Relaxed structures: Fm-3m KF(100) on Pm-3m K3OI(100)

10 cells of KF(100) on 5 of K3OI(100), with [021] along [012]; the film is strained by −0.4% and −0.4% in the plane and +0.4% along its normal. The learned potential PET-MAD placed the film on the substrate, for up to three pairs of terminations. DFT then relaxed up to 6 Å on each side of the interface, with the rest of the substrate held and the rest of the film rigid, and the same atoms of each slab alone.

The interface (70 F, 20 I, 130 K and 20 O atoms), relaxed in r2SCAN+rVV10:
240
Lattice="5.2581 10.5163 0 -10.5163 5.2581 0 0 0 50.4" pbc="T T F"
K -2.627 2.629 6.628
K -7.885 7.887 6.628
K -2.627 7.887 6.628
K 2.632 7.887 6.628
K -2.627 13.145 6.628
I -0.005 0.002 6.718
I -5.263 5.26 6.718
I -0.005 5.26 6.718
I -5.263 10.518 6.718
I -0.005 10.518 6.718
K -5.247 2.636 9.213
O -2.624 2.631 9.154
K 0.012 2.636 9.213
K -7.893 5.259 9.217
K -2.634 5.259 9.217
K 2.624 5.259 9.217
O -7.883 7.889 9.154
K -5.247 7.894 9.213
O -2.624 7.889 9.154
K 0.012 7.894 9.213
O 2.634 7.889 9.154
K -2.634 10.517 9.217
K 2.624 10.517 9.217
O -2.624 13.147 9.154
K -5.247 13.152 9.213
I 0 0 11.81
K -2.629 2.629 11.81
I -5.258 5.258 11.81
I 0 5.258 11.81
K -7.887 7.887 11.81
K -2.629 7.887 11.81
K 2.629 7.887 11.81
I -5.258 10.516 11.81
I 0 10.516 11.81
K -2.629 13.145 11.81
K -5.258 2.629 14.44
O -2.629 2.629 14.44
K 0 2.629 14.44
K -7.887 5.258 14.44
K -2.629 5.258 14.44
K 2.629 5.258 14.44
O -7.887 7.887 14.44
K -5.258 7.887 14.44
O -2.629 7.887 14.44
K 0 7.887 14.44
O 2.629 7.887 14.44
K -2.629 10.516 14.44
K 2.629 10.516 14.44
K -5.258 13.145 14.44
O -2.629 13.145 14.44
I 0 0 17.069
K -2.629 2.629 17.069
I -5.258 5.258 17.069
I 0 5.258 17.069
K -7.887 7.887 17.069
K -2.629 7.887 17.069
K 2.629 7.887 17.069
I -5.258 10.516 17.069
I 0 10.516 17.069
K -2.629 13.145 17.069
K -5.258 2.629 19.698
O -2.629 2.629 19.698
K 0 2.629 19.698
K -7.887 5.258 19.698
K -2.629 5.258 19.698
K 2.629 5.258 19.698
O -7.887 7.887 19.698
K -5.258 7.887 19.698
O -2.629 7.887 19.698
K 0 7.887 19.698
O 2.629 7.887 19.698
K -2.629 10.516 19.698
K 2.629 10.516 19.698
K -5.258 13.145 19.698
O -2.629 13.145 19.698
K -2.65 2.712 22.316
I -5.259 5.234 22.347
I -0.008 5.254 22.305
K 2.624 7.797 22.322
K -7.978 7.881 22.325
K -2.548 7.896 22.313
I -0.031 10.506 22.345
I -10.499 5.267 22.354
I -5.278 10.54 22.352
K -2.634 13.15 22.368
K -5.266 7.878 24.615
K 2.618 10.513 24.612
O -2.655 2.61 24.945
O -2.659 7.892 24.937
K -2.549 5.311 25.04
O -7.885 7.884 24.963
O 2.612 7.901 24.955
O -2.64 13.144 24.961
K -0.083 2.729 25.053
K 2.505 5.2 25.073
K -7.752 5.309 25.111
K 0.028 7.789 25.064
K -2.819 10.47 25.081
K 0.031 12.976 25.097
K -5.322 13.302 25.097
F -0.044 5.25 26.585
K -2.286 3.392 27.509
K 2.135 7.123 27.523
K -1.949 7.473 27.504
K -8.735 8.313 27.531
F -0.449 1.54 27.722
F -3.816 5.63 27.691
F 0.292 8.984 27.708
F -6.888 10.147 27.738
K -5.368 7.886 27.835
K 2.546 10.516 27.836
F -7.323 6.164 27.927
F 4.263 8.548 27.933
F -3.383 9.599 27.901
F 0.828 12.488 27.897
K -5.91 4.075 27.98
K -1.267 11.074 27.982
K -4.805 11.682 28.003
K -4.177 15.228 28.003
F -2.736 13.142 28.272
K -0.591 1.604 30.412
F 1.494 3.184 30.416
F -2.167 3.673 30.411
K -0.092 5.26 30.429
K -3.75 5.757 30.397
F 1.981 6.847 30.417
F -1.679 7.333 30.412
K 0.405 8.916 30.405
K -6.954 10.019 30.42
K -7.446 6.319 30.52
F -5.352 7.887 30.452
K 4.104 8.421 30.522
K -3.254 9.452 30.51
F 2.536 10.518 30.452
K 0.97 12.613 30.509
F -5.85 4.211 30.56
F -1.138 11.017 30.559
F -4.851 11.558 30.57
F -4.306 15.277 30.572
K -2.722 13.146 30.674
F -0.619 1.578 33.141
K 1.484 3.156 33.141
K -2.197 3.681 33.141
K -5.877 4.207 33.141
F -0.093 5.259 33.141
F -3.774 5.785 33.141
F -7.455 6.311 33.141
K 2.01 6.836 33.141
K -1.671 7.362 33.141
K -5.351 7.888 33.141
F 4.113 8.414 33.141
F 0.432 8.939 33.141
F -3.248 9.465 33.141
F -6.929 9.991 33.141
K 2.536 10.517 33.141
K -1.145 11.043 33.141
K -4.826 11.569 33.141
F 0.958 12.62 33.141
F -2.722 13.146 33.141
K -4.3 15.249 33.141
K -0.619 1.578 35.789
F 1.484 3.156 35.789
F -2.197 3.681 35.789
F -5.877 4.207 35.789
K -0.093 5.259 35.789
K -3.774 5.785 35.789
K -7.455 6.311 35.789
F 2.01 6.836 35.789
F -1.671 7.362 35.789
F -5.351 7.888 35.789
K 4.113 8.414 35.789
K 0.432 8.939 35.789
K -3.248 9.465 35.789
K -6.929 9.991 35.789
F 2.536 10.517 35.789
F -1.145 11.043 35.789
F -4.826 11.569 35.789
K 0.958 12.62 35.789
K -2.722 13.146 35.789
F -4.3 15.249 35.789
F -0.619 1.578 38.437
K 1.484 3.156 38.437
K -2.197 3.681 38.437
K -5.877 4.207 38.437
F -0.093 5.259 38.437
F -3.774 5.785 38.437
F -7.455 6.311 38.437
K 2.01 6.836 38.437
K -1.671 7.362 38.437
K -5.351 7.888 38.437
F 4.113 8.414 38.437
F 0.432 8.939 38.437
F -3.248 9.465 38.437
F -6.929 9.991 38.437
K 2.536 10.517 38.437
K -1.145 11.043 38.437
K -4.826 11.569 38.437
F 0.958 12.62 38.437
F -2.722 13.146 38.437
K -4.3 15.249 38.437
K -0.61 1.585 41.087
F 1.487 3.161 41.098
F -2.193 3.686 41.098
F -5.874 4.212 41.098
K -0.084 5.266 41.087
K -3.765 5.792 41.087
K -7.446 6.318 41.087
F 2.013 6.841 41.098
F -1.668 7.367 41.098
F -5.348 7.893 41.098
K 4.122 8.421 41.087
K 0.442 8.947 41.087
K -3.239 9.473 41.087
K -6.92 9.998 41.087
F 2.539 10.522 41.098
F -1.142 11.048 41.098
F -4.822 11.574 41.098
K 0.967 12.628 41.087
K -2.713 13.153 41.087
F -4.297 15.254 41.098
F -0.62 1.576 43.715
K 1.484 3.155 43.738
K -2.196 3.681 43.738
K -5.877 4.207 43.738
F -0.094 5.257 43.715
F -3.774 5.783 43.715
F -7.455 6.309 43.715
K 2.01 6.836 43.738
K -1.671 7.361 43.738
K -5.351 7.887 43.738
F 4.113 8.412 43.715
F 0.432 8.938 43.715
F -3.249 9.464 43.715
F -6.929 9.989 43.715
K 2.536 10.516 43.738
K -1.145 11.042 43.738
K -4.826 11.568 43.738
F 0.958 12.618 43.715
F -2.723 13.144 43.715
K -4.3 15.249 43.738

The strained slab of Fm-3m KF(100) alone (70 F and 70 K atoms), relaxed in r2SCAN+rVV10:
140
Lattice="5.2581 10.5163 0 -10.5163 5.2581 0 0 0 30.24" pbc="T T F"
F -0.626 1.578 7.189
K 1.477 3.156 7.171
K -2.203 3.682 7.171
K -5.884 4.208 7.171
F -0.1 5.259 7.189
F -3.781 5.785 7.189
F -7.462 6.311 7.189
K 2.003 6.837 7.171
K -1.678 7.362 7.171
K -5.358 7.888 7.171
F 4.106 8.414 7.189
F 0.426 8.94 7.189
F -3.255 9.466 7.189
F -6.936 9.991 7.189
K 2.529 10.517 7.171
K -1.152 11.043 7.171
K -4.832 11.569 7.171
F 0.951 12.62 7.189
F -2.729 13.146 7.189
K -4.307 15.25 7.171
K -0.626 1.579 9.825
F 1.477 3.157 9.817
F -2.204 3.682 9.817
F -5.884 4.208 9.817
K -0.1 5.259 9.825
K -3.781 5.785 9.825
K -7.461 6.311 9.825
F 2.003 6.837 9.817
F -1.678 7.363 9.817
F -5.359 7.889 9.817
K 4.106 8.414 9.825
K 0.426 8.94 9.825
K -3.255 9.466 9.825
K -6.936 9.992 9.825
F 2.529 10.518 9.817
F -1.152 11.044 9.817
F -4.833 11.57 9.817
K 0.952 12.621 9.825
K -2.729 13.147 9.825
F -4.307 15.25 9.817
F -0.626 1.578 12.472
K 1.478 3.156 12.472
K -2.203 3.682 12.472
K -5.884 4.208 12.472
F -0.1 5.259 12.472
F -3.78 5.785 12.472
F -7.461 6.311 12.472
K 2.003 6.837 12.472
K -1.677 7.362 12.472
K -5.358 7.888 12.472
F 4.107 8.414 12.472
F 0.426 8.94 12.472
F -3.255 9.466 12.472
F -6.935 9.992 12.472
K 2.529 10.517 12.472
K -1.151 11.043 12.472
K -4.832 11.569 12.472
F 0.952 12.621 12.472
F -2.729 13.146 12.472
K -4.306 15.25 12.472
K -0.626 1.578 15.12
F 1.478 3.156 15.12
F -2.203 3.682 15.12
F -5.884 4.208 15.12
K -0.1 5.259 15.12
K -3.78 5.785 15.12
K -7.461 6.311 15.12
F 2.003 6.837 15.12
F -1.677 7.362 15.12
F -5.358 7.888 15.12
K 4.107 8.414 15.12
K 0.426 8.94 15.12
K -3.255 9.466 15.12
K -6.935 9.992 15.12
F 2.529 10.517 15.12
F -1.151 11.043 15.12
F -4.832 11.569 15.12
K 0.952 12.621 15.12
K -2.729 13.146 15.12
F -4.306 15.25 15.12
F -0.626 1.578 17.768
K 1.478 3.156 17.768
K -2.203 3.682 17.768
K -5.884 4.208 17.768
F -0.1 5.259 17.768
F -3.78 5.785 17.768
F -7.461 6.311 17.768
K 2.003 6.837 17.768
K -1.677 7.362 17.768
K -5.358 7.888 17.768
F 4.107 8.414 17.768
F 0.426 8.94 17.768
F -3.255 9.466 17.768
F -6.935 9.992 17.768
K 2.529 10.517 17.768
K -1.151 11.043 17.768
K -4.832 11.569 17.768
F 0.952 12.621 17.768
F -2.729 13.146 17.768
K -4.306 15.25 17.768
K -0.617 1.586 20.417
F 1.481 3.161 20.429
F -2.2 3.687 20.429
F -5.881 4.213 20.429
K -0.091 5.267 20.417
K -3.771 5.792 20.417
K -7.452 6.318 20.417
F 2.007 6.842 20.429
F -1.674 7.367 20.429
F -5.355 7.893 20.429
K 4.116 8.421 20.417
K 0.435 8.947 20.417
K -3.246 9.473 20.417
K -6.926 9.999 20.417
F 2.532 10.522 20.429
F -1.148 11.048 20.429
F -4.829 11.574 20.429
K 0.961 12.628 20.417
K -2.72 13.154 20.417
F -4.303 15.255 20.429
F -0.626 1.577 23.045
F -0.1 5.258 23.045
F -3.781 5.783 23.045
F -7.462 6.309 23.045
F 4.106 8.412 23.045
F 0.426 8.938 23.045
F -3.255 9.464 23.045
F -6.936 9.99 23.045
F 0.951 12.619 23.045
F -2.729 13.145 23.045
K 1.478 3.155 23.069
K -2.203 3.681 23.069
K -5.884 4.207 23.069
K 2.004 6.836 23.069
K -1.677 7.362 23.069
K -5.358 7.888 23.069
K 2.529 10.517 23.069
K -1.151 11.043 23.069
K -4.832 11.568 23.069
K -4.306 15.249 23.069

The interface (70 F, 20 I, 130 K and 20 O atoms), relaxed in r2SCAN+rVV10:
240
Lattice="5.2581 10.5163 0 -10.5163 5.2581 0 0 0 51.2" pbc="T T F"
K -5.253 2.63 6.894
K 0.005 2.63 6.894
K -7.885 5.262 6.89
K -2.627 5.262 6.89
K 2.631 5.262 6.89
K -5.253 7.888 6.894
K 0.005 7.888 6.894
K -2.627 10.52 6.89
K 2.631 10.52 6.89
K -5.253 13.146 6.894
O -2.63 2.628 7.026
O -7.889 7.886 7.026
O -2.63 7.886 7.026
O 2.628 7.886 7.026
O -2.63 13.144 7.026
I -5.26 5.254 9.533
I -0.002 5.254 9.533
I -5.26 10.512 9.533
I -0.002 10.512 9.533
I 5.256 10.513 9.533
K -2.636 2.627 9.602
K -7.894 7.885 9.602
K -2.636 7.885 9.602
K 2.623 7.885 9.602
K -2.636 13.143 9.602
K -5.258 2.629 12.211
O -2.629 2.629 12.211
K 0 2.629 12.211
K -7.887 5.258 12.211
K -2.629 5.258 12.211
K 2.629 5.258 12.211
O -7.887 7.887 12.211
K -5.258 7.887 12.211
O -2.629 7.887 12.211
K 0 7.887 12.211
O 2.629 7.887 12.211
K -2.629 10.516 12.211
K 2.629 10.516 12.211
K -5.258 13.145 12.211
O -2.629 13.145 12.211
I 0 0 14.84
K -2.629 2.629 14.84
I -5.258 5.258 14.84
I 0 5.258 14.84
K -7.887 7.887 14.84
K -2.629 7.887 14.84
K 2.629 7.887 14.84
I -5.258 10.516 14.84
I 0 10.516 14.84
K -2.629 13.145 14.84
K -5.258 2.629 17.469
O -2.629 2.629 17.469
K 0 2.629 17.469
K -7.887 5.258 17.469
K -2.629 5.258 17.469
K 2.629 5.258 17.469
O -7.887 7.887 17.469
K -5.258 7.887 17.469
O -2.629 7.887 17.469
K 0 7.887 17.469
O 2.629 7.887 17.469
K -2.629 10.516 17.469
K 2.629 10.516 17.469
K -5.258 13.145 17.469
O -2.629 13.145 17.469
I 0 0 20.098
K -2.629 2.629 20.098
I -5.258 5.258 20.098
I 0 5.258 20.098
K -7.887 7.887 20.098
K -2.629 7.887 20.098
K 2.629 7.887 20.098
I -5.258 10.516 20.098
I 0 10.516 20.098
K -2.629 13.145 20.098
K -0.002 2.6 22.649
K -7.853 10.517 22.649
K -5.239 2.635 22.692
K -7.881 5.281 22.702
K -2.661 5.27 22.653
K 0.01 7.923 22.651
K -2.629 10.503 22.684
K 2.632 10.519 22.75
K -5.275 13.156 22.694
O -2.628 13.15 22.723
O -2.624 2.642 22.76
O -7.893 7.895 22.761
K -5.255 7.887 22.752
O -2.617 7.891 22.76
O 2.63 7.883 22.76
I -0.003 5.262 24.967
I -5.286 5.267 25.2
I -5.216 10.518 25.177
I 0.006 10.564 25.177
K -2.634 13.136 25.172
I -5.26 15.754 25.196
K -2.544 2.74 25.3
K -2.511 7.828 25.312
K 2.552 7.786 25.319
K -7.988 7.991 25.31
F -2.093 3.692 28.223
F 2.176 7.053 28.173
F -1.637 7.503 28.191
F -8.79 8.491 28.198
K 0.042 5.37 28.316
K -0.423 1.643 28.374
K -4.247 2.145 28.436
K -3.691 5.833 28.379
K -7.226 6.35 28.439
K 0.505 9.116 28.377
K -3.193 9.662 28.414
K -6.734 10.164 28.372
K -6.192 13.884 28.419
F -5.206 8 28.49
F 2.665 10.645 28.488
F -5.739 4.239 28.633
F -9.331 4.861 28.617
F -1.104 11.172 28.607
F -4.686 11.785 28.592
K -2.586 13.28 28.628
F -0.472 1.727 31.042
K -2.064 3.786 30.993
F 0.047 5.382 30.969
F -3.608 5.898 31.044
K 2.154 6.974 30.988
K -1.55 7.489 30.988
K -8.879 8.529 30.991
F 0.561 9.034 31.039
F -6.818 10.123 31.038
F -4.151 2.218 31.083
K -5.728 4.33 31.145
K -9.421 4.867 31.137
F -7.31 6.447 31.084
K -5.211 8.01 31.07
F 4.237 8.54 31.074
F -3.116 9.576 31.073
K 2.674 10.64 31.069
K -1.009 11.154 31.132
K -4.698 11.691 31.125
F -2.587 13.269 31.168
K -0.481 1.7 33.717
K -4.162 2.226 33.717
F 1.622 3.278 33.717
F -2.059 3.804 33.717
F -5.739 4.33 33.717
F -9.42 4.855 33.717
K 0.045 5.381 33.717
K -3.636 5.907 33.717
K -7.317 6.433 33.717
F 2.148 6.959 33.717
F -1.533 7.484 33.717
F -5.213 8.01 33.717
K 4.251 8.536 33.717
K 0.571 9.062 33.717
K -3.11 9.588 33.717
K -6.791 10.114 33.717
F 2.674 10.639 33.717
F -1.007 11.165 33.717
F -4.688 11.691 33.717
K -2.584 13.268 33.717
F -0.481 1.7 36.365
F -4.162 2.226 36.365
K 1.622 3.278 36.365
K -2.059 3.804 36.365
K -5.739 4.33 36.365
K -9.42 4.855 36.365
F 0.045 5.381 36.365
F -3.636 5.907 36.365
F -7.317 6.433 36.365
K 2.148 6.959 36.365
K -1.533 7.484 36.365
K -5.213 8.01 36.365
F 4.251 8.536 36.365
F 0.571 9.062 36.365
F -3.11 9.588 36.365
F -6.791 10.114 36.365
K 2.674 10.639 36.365
K -1.007 11.165 36.365
K -4.688 11.691 36.365
F -2.584 13.268 36.365
K -0.481 1.7 39.013
K -4.162 2.226 39.013
F 1.622 3.278 39.013
F -2.059 3.804 39.013
F -5.739 4.33 39.013
F -9.42 4.855 39.013
K 0.045 5.381 39.013
K -3.636 5.907 39.013
K -7.317 6.433 39.013
F 2.148 6.959 39.013
F -1.533 7.484 39.013
F -5.213 8.01 39.013
K 4.251 8.536 39.013
K 0.571 9.062 39.013
K -3.11 9.588 39.013
K -6.791 10.114 39.013
F 2.674 10.639 39.013
F -1.007 11.165 39.013
F -4.688 11.691 39.013
K -2.584 13.268 39.013
F -0.478 1.705 41.673
F -4.159 2.231 41.673
K 1.631 3.285 41.662
K -2.049 3.811 41.662
K -5.73 4.337 41.662
K -9.411 4.863 41.662
F 0.048 5.386 41.673
F -3.633 5.912 41.673
F -7.314 6.438 41.673
K 2.157 6.966 41.662
K -1.524 7.492 41.662
K -5.204 8.018 41.662
F 4.254 8.541 41.673
F 0.574 9.067 41.673
F -3.107 9.593 41.673
F -6.788 10.118 41.673
K 2.683 10.647 41.662
K -0.998 11.173 41.662
K -4.679 11.698 41.662
F -2.581 13.273 41.673
K -0.481 1.7 44.314
K -4.162 2.226 44.314
F 1.622 3.276 44.29
F -2.059 3.802 44.29
F -5.74 4.328 44.29
F -9.42 4.854 44.29
K 0.045 5.381 44.314
K -3.636 5.906 44.314
K -7.317 6.432 44.314
F 2.148 6.957 44.29
F -1.533 7.483 44.29
F -5.214 8.009 44.29
K 4.251 8.535 44.314
K 0.571 9.061 44.314
K -3.11 9.587 44.314
K -6.791 10.113 44.314
F 2.674 10.638 44.29
F -1.007 11.163 44.29
F -4.688 11.689 44.29
K -2.584 13.268 44.314
